Relaxed point defects in SrCaMgP2 (Cmc21)

Each is one defect in a periodic cell, named by the atoms that it adds and removes. Nearby atoms may have rearranged, and its site needn't be the most stable one. Unless it was free, the lattice is the bulk crystal's, which may come from another functional.

One interstitial Al atom (AlCa10Mg10P20Sr10, charge +3), relaxed in r2SCAN+rVV10:
51
Lattice="8.5269 0 -6.9672 2.1317 -8.2881 6.9672 -2.1317 -8.2881 -6.9672" pbc="T T T"
Ca 6.385 -7.778 -11.691
P 4.236 -9.184 -10.212
P 6.363 -5.482 -10.072
Sr 6.404 -11.292 -9.796
Mg 4.165 -6.676 -9.418
Ca 2.074 -8.791 -8.233
Ca 6.363 -8.494 -8.196
Sr 6.178 -4.89 -7.124
Sr 8.511 -13.308 -6.892
Sr 4.297 -13.283 -6.801
P -0.1 -7.407 -6.839
P 4.213 -7.279 -6.805
P 6.403 -10.985 -6.615
P 8.541 -7.075 -6.641
P 2.146 -11.042 -6.49
P 8.539 -3.138 -6.116
Mg 8.542 -9.878 -5.898
Mg 4.246 -9.818 -5.931
Mg 0 -9.95 -5.694
Mg 6.402 -1.681 -5.714
Al 8.536 -5.348 -4.879
Ca 6.367 -7.881 -4.778
Ca 2.118 -7.76 -4.791
Sr 6.357 -11.599 -3.519
Sr 4.282 -3.284 -3.468
Sr 2.138 -11.543 -3.39
P 8.563 -9.303 -3.327
P 4.277 -9.207 -3.344
P 6.641 -5.474 -3.262
P 0.003 -9.095 -3.196
P 4.169 -13.79 -3.128
P 2.207 -5.472 -3.109
Mg 2.042 -15.052 -2.46
Mg 4.354 -6.72 -2.508
Mg 0.035 -6.566 -2.428
Mg 8.593 -6.865 -2.301
Ca 6.429 -8.886 -1.265
Ca 2.193 -8.686 -1.328
Sr 2.378 -4.911 -0.142
Sr 4.215 -13.259 -0.029
P 4.333 -7.326 0.097
P 8.582 -7.457 0.183
P 2.104 -11.032 0.286
P 6.372 -11.071 0.482
Mg 4.257 -9.883 1.031
Ca 2.197 -7.881 2.165
Ca 6.375 -7.854 2.191
Sr 2.143 -11.659 3.291
P 4.215 -9.274 3.639
P 1.941 -5.433 3.642
Ca 2.147 -9.092 5.764

One interstitial Al atom (AlCa10Mg10P20Sr10, charge +1), loosely relaxed in r2SCAN+rVV10:
51
Lattice="8.5269 0 -6.9672 2.1317 -8.2881 6.9672 -2.1317 -8.2881 -6.9672" pbc="T T T"
Ca 6.385 -7.812 -11.711
P 4.249 -9.209 -10.239
P 6.366 -5.463 -10.128
Sr 6.45 -11.452 -9.987
Mg 4.211 -6.689 -9.418
Ca 2.116 -8.815 -8.214
Ca 6.363 -8.624 -8.226
Sr 6.185 -4.866 -7.186
Sr 4.284 -13.257 -6.861
Sr 8.549 -13.279 -6.809
P 4.241 -7.289 -6.809
P 8.489 -7.183 -6.84
P -0.013 -7.42 -6.747
P 6.406 -11.001 -6.603
P 2.153 -11.053 -6.472
P 8.501 -2.987 -6.348
Mg 4.27 -9.832 -5.89
Mg 8.538 -9.807 -5.888
Mg -0.004 -9.933 -5.758
Mg 6.392 -1.629 -5.792
Al 8.528 -5.453 -5.003
Ca 2.132 -7.799 -4.766
Ca 6.332 -7.774 -4.744
Sr 6.359 -11.565 -3.521
Sr 4.287 -3.3 -3.485
Sr 2.134 -11.593 -3.348
P 4.269 -9.193 -3.31
P 8.537 -9.187 -3.335
P 0 -9.158 -3.239
P 4.258 -13.759 -3.083
P 2.147 -5.461 -3.144
P 6.443 -5.454 -3.053
P 0.077 -13.753 -2.851
Mg -0.004 -6.62 -2.482
Mg 4.276 -6.676 -2.416
Mg 2.166 -14.99 -2.301
Mg 8.573 -6.712 -2.317
Ca 6.41 -8.789 -1.264
Ca 2.134 -8.708 -1.283
Sr 2.307 -4.876 -0.173
Sr 4.226 -13.246 0.041
P 8.543 -7.397 0.2
P 4.273 -7.306 0.163
P 2.113 -11.02 0.381
P 6.352 -11.032 0.45
Mg 4.232 -9.828 1.084
Ca 6.38 -7.803 2.22
Ca 2.207 -7.679 2.267
Sr 2.125 -11.568 3.406
P 4.249 -9.234 3.675
Ca 2.146 -8.851 5.725

One interstitial Al atom (AlCa10Mg10P20Sr10, charge -1), relaxed in r2SCAN+rVV10:
51
Lattice="8.5269 0 -6.9672 2.1317 -8.2881 6.9672 -2.1317 -8.2881 -6.9672" pbc="T T T"
Ca 6.408 -7.919 -11.741
P 4.275 -9.308 -10.279
P 6.38 -5.5 -10.295
Sr 6.411 -11.688 -10.107
Mg 4.244 -6.751 -9.493
Ca 2.152 -8.906 -8.223
Ca 6.393 -8.757 -8.249
Sr 6.088 -4.843 -7.389
P 4.262 -7.325 -6.868
Sr 2.086 -5 -6.886
Sr 8.55 -13.315 -6.674
P 0.054 -7.471 -6.738
P 8.529 -2.965 -6.669
Sr 4.277 -13.3 -6.624
P 6.432 -11.058 -6.56
P 2.199 -11.052 -6.392
Mg 8.527 -9.76 -5.859
Mg 6.419 -1.692 -5.899
Mg -0.012 -9.997 -5.833
Mg 4.358 -9.82 -5.845
Al 8.344 -5.311 -5.454
Ca 2.143 -7.909 -4.791
Ca 6.372 -7.413 -4.732
Sr 4.381 -3.427 -3.577
Sr 6.371 -11.502 -3.469
Sr 2.095 -11.645 -3.32
P -0.024 -9.266 -3.292
P 4.28 -9.191 -3.307
P 8.525 -9.115 -3.349
P 2.148 -5.502 -3.259
P 4.286 -13.791 -3.112
P 0.127 -13.81 -2.617
Mg -0.004 -6.677 -2.561
P 6.324 -5.521 -2.542
Mg 2.22 -15.035 -2.272
Mg 4.206 -6.734 -2.34
Mg 8.554 -6.657 -2.292
Ca 2.121 -8.794 -1.275
Ca 6.389 -8.663 -1.266
Sr 2.372 -4.865 -0.284
P 0.028 -7.232 -0.027
P 4.196 -7.358 0.223
P 8.561 -7.451 0.255
P 2.093 -11.077 0.418
P 6.312 -11.002 0.389
Mg 4.169 -9.826 1.118
Ca 6.386 -7.915 2.222
Ca 2.105 -7.443 2.259
Sr 2.143 -11.527 3.487
P 4.274 -9.255 3.68
Ca 2.151 -8.751 5.681

One interstitial Al atom (AlCa10Mg10P20Sr10, atomic moments summing to 0.3 μB), relaxed in r2SCAN+rVV10:
51
Lattice="8.5269 0 -6.9672 2.1317 -8.2881 6.9672 -2.1317 -8.2881 -6.9672" pbc="T T T"
Ca 6.392 -7.892 -11.729
P 4.261 -9.281 -10.269
P 6.368 -5.491 -10.234
Sr 6.414 -11.617 -10.037
Mg 4.229 -6.736 -9.469
Ca 2.141 -8.88 -8.221
Ca 6.381 -8.717 -8.244
Sr 6.157 -4.878 -7.31
Sr 2.087 -4.997 -6.883
P 4.26 -7.313 -6.848
Sr 4.271 -13.291 -6.705
Sr 8.551 -13.316 -6.709
P 0.022 -7.469 -6.742
P 6.423 -11.054 -6.588
P 8.517 -3.003 -6.543
P 2.185 -11.047 -6.409
Mg 4.34 -9.825 -5.862
Mg 8.526 -9.789 -5.872
Mg 6.401 -1.669 -5.866
Mg -0.012 -9.983 -5.801
Al 8.497 -5.386 -5.352
Ca 2.139 -7.894 -4.79
Ca 6.372 -7.526 -4.733
Sr 6.368 -11.524 -3.489
Sr 4.316 -3.365 -3.538
P 8.525 -9.136 -3.354
Sr 2.107 -11.635 -3.328
P -0.02 -9.241 -3.275
P 4.288 -9.193 -3.316
P 2.142 -5.495 -3.249
P 4.273 -13.787 -3.094
P 0.1 -13.797 -2.691
P 6.325 -5.467 -2.695
Mg -0.001 -6.666 -2.556
Mg 4.224 -6.721 -2.377
Mg 2.196 -15.027 -2.282
Mg 8.541 -6.662 -2.32
Ca 2.131 -8.778 -1.287
Ca 6.395 -8.711 -1.272
Sr 2.381 -4.866 -0.296
P 0.012 -7.239 -0.011
P 8.547 -7.442 0.23
P 4.221 -7.349 0.197
P 2.099 -11.065 0.401
P 6.335 -11.034 0.4
Mg 4.194 -9.839 1.095
Ca 6.377 -7.876 2.22
Ca 2.159 -7.544 2.261
Sr 2.127 -11.546 3.448
P 4.256 -9.254 3.675
Ca 2.138 -8.78 5.688

One interstitial Al atom (AlCa20Mg20P40Sr20, charge +2, atomic moments summing to 0.4 μB), relaxed in r2SCAN+rVV10:
101
Lattice="0 0 -13.9344 10.6586 8.2881 -6.9672 10.6586 -8.2881 -6.9672" pbc="T T T"
P 19.188 -0.887 -24.082
P 17.044 2.795 -23.974
Mg 14.899 1.576 -23.304
Ca 12.788 -0.473 -22.134
Ca 17.019 -0.456 -22.142
Sr 16.844 3.38 -21.003
Sr 10.667 -5 -20.817
Sr 12.767 3.347 -20.817
P 14.911 0.957 -20.703
P 10.679 0.982 -20.65
P 19.194 1.143 -20.567
P 12.781 -2.81 -20.486
P 17.063 -2.739 -20.445
P 10.655 5.512 -20.342
Mg 10.662 -1.565 -19.819
Mg 14.888 -1.593 -19.806
Mg 19.19 -1.601 -19.726
Ca 16.974 0.404 -18.662
Ca 10.665 -7.814 -18.646
Ca 8.532 0.513 -18.619
Ca 12.783 0.516 -18.638
Sr 8.533 -3.339 -17.511
Sr 12.807 -3.313 -17.418
Sr 6.394 4.962 -17.266
Sr 10.668 4.964 -17.273
Sr 14.907 4.973 -17.28
P 6.418 -0.988 -17.211
P 10.646 -0.988 -17.212
P 14.912 -0.958 -17.209
P 19.189 -0.962 -17.195
P 17.171 2.787 -17.099
P 10.68 -5.493 -17.007
P 8.532 2.795 -16.924
P 12.79 2.769 -16.907
Mg 8.532 -6.634 -16.315
Mg 6.425 1.541 -16.261
Mg 10.637 1.539 -16.263
Mg 14.924 1.557 -16.29
Mg 19.187 1.482 -16.205
Ca 12.774 -0.536 -15.151
Ca 10.703 7.825 -15.183
Ca 8.532 -0.645 -15.135
Ca 17.037 -0.578 -15.139
Ca 4.289 -0.531 -15.147
Sr 10.88 -4.906 -14.036
Sr 14.95 -4.94 -13.851
Sr 8.531 3.305 -13.871
Sr 4.28 3.29 -13.844
Sr 12.782 3.294 -13.847
Sr 17.051 3.281 -13.849
P 2.115 0.938 -13.735
P 6.444 0.865 -13.708
P 10.618 0.864 -13.708
P 14.937 0.938 -13.735
P 19.192 0.923 -13.713
P 10.657 5.549 -13.474
P 4.249 -2.759 -13.379
P 12.812 -2.758 -13.379
P 17.063 -2.776 -13.373
P 8.53 -3.065 -13.186
Mg 2.127 -1.567 -12.759
Mg 14.934 -1.565 -12.761
Mg 6.418 -1.647 -12.669
Mg 10.643 -1.648 -12.67
Mg 19.189 -1.58 -12.732
Al 8.53 -5.377 -11.84
Ca 10.747 -7.89 -11.695
Ca 4.286 0.485 -11.693
Ca 12.776 0.486 -11.691
Ca 17.056 0.48 -11.688
Ca 8.532 0.552 -11.637
Sr 6.397 4.951 -10.404
Sr 10.665 4.951 -10.401
Sr 14.917 4.975 -10.447
Sr 12.816 -3.315 -10.314
P 2.144 -0.932 -10.22
P 6.396 -0.89 -10.178
P 10.669 -0.893 -10.181
P 14.926 -0.93 -10.222
P 10.543 -5.502 -10.139
P 4.264 2.811 -10.004
P 12.799 2.811 -10
Sr 8.531 -3.076 -9.879
P 8.532 2.798 -9.909
Mg 2.165 1.575 -9.369
Mg 6.37 1.625 -9.297
Mg 10.692 1.622 -9.296
Ca 4.277 -0.473 -8.195
Ca 10.684 7.707 -8.175
Ca 8.534 -0.295 -8.148
P 2.147 0.954 -6.77
Sr 8.532 3.352 -6.825
P 6.382 0.981 -6.716
P 8.53 -2.768 -6.615
P 4.281 -2.811 -6.55
Mg 2.175 -1.594 -5.87
Mg 6.401 -1.566 -5.882
Ca 4.281 0.516 -4.705
P 2.153 -0.957 -3.276
P 4.271 2.767 -2.971
Mg 2.135 1.555 -2.359

One interstitial Fe atom (Ca10FeMg10P20Sr10, charge +2, atomic moments summing to 3.5 μB), relaxed in r2SCAN+rVV10:
51
Lattice="8.5269 0 -6.9672 2.1317 -8.2881 6.9672 -2.1317 -8.2881 -6.9672" pbc="T T T"
Ca 6.386 -7.76 -11.678
P 4.23 -9.182 -10.208
P 6.366 -5.494 -10.011
Sr 6.391 -11.33 -9.89
Mg 4.178 -6.681 -9.377
Ca 2.071 -8.779 -8.217
Ca 6.367 -8.539 -8.194
Sr 8.495 -13.304 -6.95
Sr 6.21 -4.919 -7.027
Sr 4.305 -13.288 -6.845
P -0.095 -7.396 -6.815
P 4.217 -7.299 -6.779
P 8.532 -7.136 -6.653
P 6.398 -11.008 -6.621
P 2.144 -11.057 -6.496
P 8.544 -3.114 -6.136
Mg 8.54 -9.881 -5.904
Mg 4.249 -9.833 -5.913
Mg -0.008 -9.947 -5.712
Mg 6.412 -1.683 -5.716
Ca 6.388 -7.871 -4.758
Ca 2.118 -7.769 -4.765
Fe 8.547 -5.391 -4.849
Sr 6.371 -11.62 -3.529
Sr 2.138 -11.555 -3.393
Sr 4.269 -3.294 -3.43
P 8.557 -9.321 -3.312
P 4.28 -9.229 -3.328
P 0.007 -9.118 -3.201
P 6.601 -5.487 -3.229
P 4.18 -13.796 -3.096
P 2.196 -5.488 -3.072
Mg 4.358 -6.725 -2.476
Mg 2.032 -15.05 -2.446
Mg 0.03 -6.594 -2.372
Mg 8.58 -6.865 -2.323
Ca 6.422 -8.899 -1.254
Ca 2.189 -8.695 -1.307
Sr 2.335 -4.941 -0.076
Sr 4.23 -13.27 -0.013
P 4.334 -7.339 0.129
P 8.571 -7.451 0.183
P 2.109 -11.057 0.304
P 6.371 -11.078 0.508
Mg 4.248 -9.884 1.06
Ca 2.159 -7.856 2.183
Ca 6.378 -7.847 2.209
Sr 2.129 -11.675 3.318
P 4.211 -9.278 3.653
P 1.97 -5.448 3.703
Ca 2.144 -9.082 5.776

One interstitial Fe atom (Ca10FeMg10P20Sr10, charge +4, atomic moments summing to 3.6 μB), relaxed in r2SCAN+rVV10:
51
Lattice="8.5269 0 -6.9672 2.1317 -8.2881 6.9672 -2.1317 -8.2881 -6.9672" pbc="T T T"
Ca 6.388 -7.766 -11.678
P 4.235 -9.174 -10.189
P 6.365 -5.502 -10.006
Sr 6.391 -11.312 -9.806
Mg 4.166 -6.672 -9.418
Ca 2.053 -8.789 -8.221
Ca 6.385 -8.498 -8.199
Sr 6.175 -4.919 -7.026
Sr 8.496 -13.307 -6.909
P -0.105 -7.41 -6.823
P 4.206 -7.318 -6.792
Sr 4.296 -13.292 -6.704
P 6.398 -10.989 -6.597
P 8.542 -7.079 -6.596
P 2.14 -11.043 -6.466
P 8.539 -3.166 -6.039
Mg 8.545 -9.899 -5.909
Mg 4.241 -9.833 -5.935
Mg -0.008 -9.957 -5.691
Mg 6.41 -1.697 -5.709
Fe 8.535 -5.336 -4.86
Ca 6.392 -7.936 -4.774
Ca 2.109 -7.77 -4.774
Sr 6.379 -11.615 -3.49
Sr 2.127 -11.535 -3.359
P 6.635 -5.474 -3.358
Sr 4.26 -3.295 -3.427
P 8.566 -9.327 -3.307
P 4.28 -9.203 -3.324
P 0.003 -9.099 -3.191
P 4.165 -13.8 -3.135
P 2.207 -5.494 -3.071
Mg 2.034 -15.048 -2.474
Mg 4.376 -6.709 -2.5
Mg 8.581 -6.869 -2.358
Mg 0.037 -6.571 -2.394
Ca 6.442 -8.902 -1.253
Ca 2.187 -8.66 -1.319
Sr 2.371 -4.945 -0.071
Sr 4.216 -13.263 -0.022
P 4.345 -7.356 0.111
P 8.573 -7.458 0.179
P 2.108 -11.034 0.286
P 6.374 -11.067 0.52
Mg 4.251 -9.894 1.027
Ca 2.178 -7.918 2.167
Ca 6.371 -7.894 2.204
Sr 2.139 -11.691 3.304
P 1.938 -5.452 3.6
P 4.206 -9.28 3.659
Ca 2.141 -9.084 5.77

One interstitial Fe atom (Ca10FeMg10P20Sr10, atomic moments summing to 2.3 μB), loosely relaxed in r2SCAN+rVV10:
51
Lattice="8.5269 0 -6.9672 2.1317 -8.2881 6.9672 -2.1317 -8.2881 -6.9672" pbc="T T T"
Ca 6.391 -7.749 -11.699
P 4.239 -9.177 -10.225
Sr 6.403 -11.407 -10.045
P 6.382 -5.514 -9.971
Mg 4.212 -6.689 -9.344
Ca 2.078 -8.754 -8.233
Ca 6.392 -8.6 -8.185
Sr 6.305 -4.946 -6.921
P -0.057 -7.353 -6.811
P 4.22 -7.318 -6.773
P 8.525 -7.195 -6.65
P 6.391 -11.046 -6.626
P 2.137 -11.053 -6.529
P 8.536 -2.94 -6.265
Mg 8.533 -9.893 -5.888
Mg 4.257 -9.843 -5.899
Mg -0.009 -9.895 -5.776
Mg 6.408 -1.625 -5.767
Fe 8.476 -5.554 -4.79
Ca 2.125 -7.761 -4.742
Ca 6.445 -7.843 -4.74
Sr 6.383 -11.652 -3.537
Sr 2.133 -11.57 -3.435
Sr 4.277 -3.299 -3.405
P 8.539 -9.402 -3.278
P 4.276 -9.248 -3.323
P 0.013 -9.139 -3.231
P 6.552 -5.452 -3.224
P 4.21 -13.796 -3.057
P 2.187 -5.497 -3.021
Mg 2.02 -15.018 -2.464
Mg 4.365 -6.719 -2.469
Mg 8.567 -6.843 -2.44
Mg 0.028 -6.63 -2.322
Ca 6.414 -8.889 -1.255
Ca 2.172 -8.717 -1.278
Sr -0.022 -13.289 -0.073
Sr 4.246 -13.254 0.003
Sr 6.418 -4.998 -0.009
P 4.32 -7.346 0.135
Sr 2.24 -4.968 0.059
P 8.548 -7.398 0.15
P 2.121 -11.076 0.353
P 6.373 -11.079 0.517
Mg 4.248 -9.868 1.098
Ca 2.084 -7.83 2.216
Ca 6.386 -7.806 2.204
Sr 2.13 -11.679 3.398
P 4.226 -9.26 3.655
P 2.013 -5.446 3.74
Ca 2.132 -8.991 5.758

One interstitial Fe atom (Ca10FeMg10P20Sr10, charge -2, atomic moments summing to 2.2 μB), loosely relaxed in r2SCAN+rVV10:
51
Lattice="8.5269 0 -6.9672 2.1317 -8.2881 6.9672 -2.1317 -8.2881 -6.9672" pbc="T T T"
Ca 6.393 -7.769 -11.693
P 4.225 -9.172 -10.233
Sr 6.404 -11.428 -10.126
P 6.393 -5.515 -9.959
Mg 4.221 -6.679 -9.349
Ca 2.081 -8.744 -8.214
Ca 6.386 -8.642 -8.21
Sr 6.304 -4.942 -6.883
P -0.053 -7.345 -6.799
P 4.235 -7.314 -6.782
P 8.53 -7.26 -6.688
P 6.378 -11.05 -6.616
P 2.137 -11.056 -6.516
P 8.53 -2.866 -6.316
Mg 8.521 -9.927 -5.87
Mg 4.254 -9.847 -5.894
Mg -0.002 -9.885 -5.785
Mg 6.404 -1.609 -5.777
Fe 8.535 -5.726 -4.882
Ca 2.13 -7.751 -4.752
Ca 6.416 -7.847 -4.737
Sr 6.383 -11.649 -3.533
Sr 0.015 -3.373 -3.537
Sr 2.125 -11.569 -3.402
Sr 4.269 -3.293 -3.387
P 8.527 -9.387 -3.283
P 4.264 -9.239 -3.321
P 0.03 -9.146 -3.231
P 6.528 -5.451 -3.197
P 4.214 -13.79 -3.054
P 2.176 -5.503 -2.998
Mg 2.026 -14.982 -2.446
Mg 8.542 -6.808 -2.446
Mg 4.357 -6.694 -2.443
Mg 0.025 -6.64 -2.343
Ca 6.409 -8.88 -1.252
Ca 2.166 -8.719 -1.266
Sr -0.021 -13.286 -0.065
Sr 4.226 -13.254 -0.015
Sr 6.417 -5.007 -0.013
P 8.548 -7.384 0.148
P 4.315 -7.347 0.148
Sr 2.233 -4.958 0.082
P 2.12 -11.064 0.384
P 6.38 -11.078 0.527
Mg 4.261 -9.873 1.103
Ca 2.128 -7.861 2.216
Ca 6.393 -7.786 2.202
P 4.242 -9.245 3.669
P 2.015 -5.438 3.707
Ca 2.121 -8.947 5.748

One interstitial Fe atom (Ca10FeMg10P20Sr10, charge -1, atomic moments summing to 2 μB), relaxed in r2SCAN+rVV10:
51
Lattice="8.5269 0 -6.9672 2.1317 -8.2881 6.9672 -2.1317 -8.2881 -6.9672" pbc="T T T"
Ca 6.39 -7.759 -11.694
P 4.231 -9.177 -10.226
Sr 6.41 -11.394 -10.048
P 6.373 -5.514 -9.977
Mg 4.205 -6.69 -9.348
Ca 2.073 -8.755 -8.217
Ca 6.389 -8.603 -8.188
Sr 8.502 -13.297 -7.037
Sr 2.094 -4.974 -6.939
Sr 6.301 -4.94 -6.932
P -0.065 -7.361 -6.804
P 4.227 -7.305 -6.776
P 8.531 -7.197 -6.674
P 6.385 -11.041 -6.62
P 2.138 -11.041 -6.506
P 8.534 -2.955 -6.269
Mg 8.535 -9.894 -5.894
Mg 4.257 -9.838 -5.895
Mg -0.016 -9.908 -5.773
Mg 6.411 -1.641 -5.762
Fe 8.492 -5.522 -4.824
Ca 2.122 -7.773 -4.748
Ca 6.446 -7.841 -4.74
Sr 0.014 -3.388 -3.571
Sr 6.38 -11.65 -3.536
Sr 2.122 -11.577 -3.404
Sr 4.288 -3.308 -3.373
P 8.541 -9.393 -3.292
P 4.274 -9.244 -3.322
P 0.015 -9.14 -3.227
P 6.562 -5.452 -3.23
P 2.173 -5.505 -3.053
P 4.202 -13.802 -3.041
Mg 4.364 -6.691 -2.457
Mg 2.017 -15.017 -2.447
Mg 8.573 -6.843 -2.444
Mg 0.026 -6.63 -2.34
Ca 2.167 -8.717 -1.275
Ca 6.415 -8.891 -1.249
Sr 2.271 -4.967 0.016
Sr 6.402 -5.01 -0.036
P 4.32 -7.354 0.138
P 8.556 -7.403 0.152
P 2.118 -11.072 0.356
P 6.372 -11.085 0.53
Mg 4.249 -9.872 1.102
Ca 2.095 -7.812 2.203
Ca 6.389 -7.8 2.2
P 4.228 -9.256 3.659
P 2.023 -5.442 3.763
Ca 2.128 -9.001 5.755

One interstitial Fe atom (Ca10FeMg10P20Sr10, charge +1, atomic moments summing to 2.8 μB), loosely relaxed in r2SCAN+rVV10:
51
Lattice="8.5269 0 -6.9672 2.1317 -8.2881 6.9672 -2.1317 -8.2881 -6.9672" pbc="T T T"
Ca 6.39 -7.772 -11.685
P 4.232 -9.187 -10.208
Sr 6.396 -11.389 -9.962
P 6.371 -5.498 -10.013
Mg 4.195 -6.688 -9.366
Ca 2.074 -8.777 -8.222
Ca 6.382 -8.573 -8.191
Sr 8.507 -13.307 -6.974
Sr 6.273 -4.922 -6.998
Sr 4.285 -13.292 -6.906
P -0.076 -7.386 -6.811
P 4.223 -7.302 -6.78
P 8.535 -7.177 -6.672
P 6.396 -11.034 -6.628
P 2.141 -11.054 -6.496
P 8.534 -3.039 -6.198
Mg 8.533 -9.875 -5.906
Mg 4.26 -9.836 -5.907
Mg -0.016 -9.937 -5.733
Mg 6.413 -1.661 -5.733
Fe 8.537 -5.427 -4.865
Ca 2.118 -7.776 -4.76
Ca 6.412 -7.821 -4.758
Sr 6.373 -11.624 -3.529
Sr 2.13 -11.576 -3.398
Sr 4.28 -3.307 -3.431
P 8.546 -9.317 -3.31
P 4.281 -9.233 -3.33
P 0.011 -9.135 -3.212
P 6.565 -5.487 -3.172
P 4.197 -13.798 -3.074
P 2.183 -5.491 -3.067
Mg 4.349 -6.719 -2.471
Mg 2.028 -15.04 -2.445
Mg 0.026 -6.613 -2.36
Mg 8.576 -6.825 -2.334
Ca 6.421 -8.879 -1.255
Ca 2.178 -8.704 -1.294
Sr 4.233 -13.266 -0.001
Sr 2.274 -4.947 -0.031
P 4.321 -7.342 0.135
P 8.564 -7.431 0.188
P 2.112 -11.065 0.322
P 6.374 -11.08 0.502
Mg 4.249 -9.88 1.073
Ca 2.138 -7.832 2.191
Ca 6.38 -7.832 2.211
Sr 2.126 -11.667 3.346
P 4.215 -9.274 3.653
P 2.001 -5.455 3.737
Ca 2.134 -9.055 5.78

One interstitial Fe atom (Ca10FeMg10P20Sr10, charge +3, atomic moments summing to 4.1 μB), loosely relaxed in r2SCAN+rVV10:
51
Lattice="8.5269 0 -6.9672 2.1317 -8.2881 6.9672 -2.1317 -8.2881 -6.9672" pbc="T T T"
Ca 6.385 -7.759 -11.676
P 4.234 -9.181 -10.207
P 6.365 -5.496 -10.009
Sr 6.391 -11.302 -9.824
Mg 4.166 -6.68 -9.391
Ca 2.068 -8.787 -8.216
Ca 6.363 -8.51 -8.194
Sr 6.178 -4.923 -7.031
Sr 8.507 -13.309 -6.914
Sr 4.288 -13.292 -6.757
P -0.103 -7.403 -6.824
P 4.208 -7.3 -6.787
P 6.395 -11 -6.609
P 8.541 -7.08 -6.601
P 2.14 -11.05 -6.484
P 8.54 -3.158 -6.063
Mg 8.538 -9.898 -5.9
Mg 4.239 -9.83 -5.918
Mg -0.002 -9.946 -5.69
Mg 6.404 -1.685 -5.707
Fe 8.537 -5.342 -4.862
Ca 6.374 -7.916 -4.771
Ca 2.119 -7.759 -4.769
Sr 6.365 -11.62 -3.507
Sr 2.145 -11.539 -3.38
Sr 4.26 -3.288 -3.427
P 8.561 -9.335 -3.313
P 4.282 -9.218 -3.325
P 6.634 -5.473 -3.324
P 0.005 -9.105 -3.189
P 4.17 -13.797 -3.122
P 2.203 -5.488 -3.064
Mg 2.039 -15.053 -2.457
Mg 4.367 -6.719 -2.481
Mg 8.58 -6.88 -2.354
Mg 0.034 -6.579 -2.383
Ca 2.198 -8.685 -1.318
Ca 6.428 -8.912 -1.25
Sr 2.374 -4.945 -0.073
Sr 4.22 -13.267 -0.027
P 4.34 -7.346 0.119
P 8.577 -7.446 0.167
P 2.106 -11.042 0.294
P 6.373 -11.08 0.514
Mg 4.256 -9.893 1.044
Ca 2.182 -7.914 2.171
Ca 6.373 -7.865 2.203
Sr 2.138 -11.687 3.304
P 1.94 -5.449 3.611
P 4.211 -9.281 3.654
Ca 2.145 -9.092 5.771
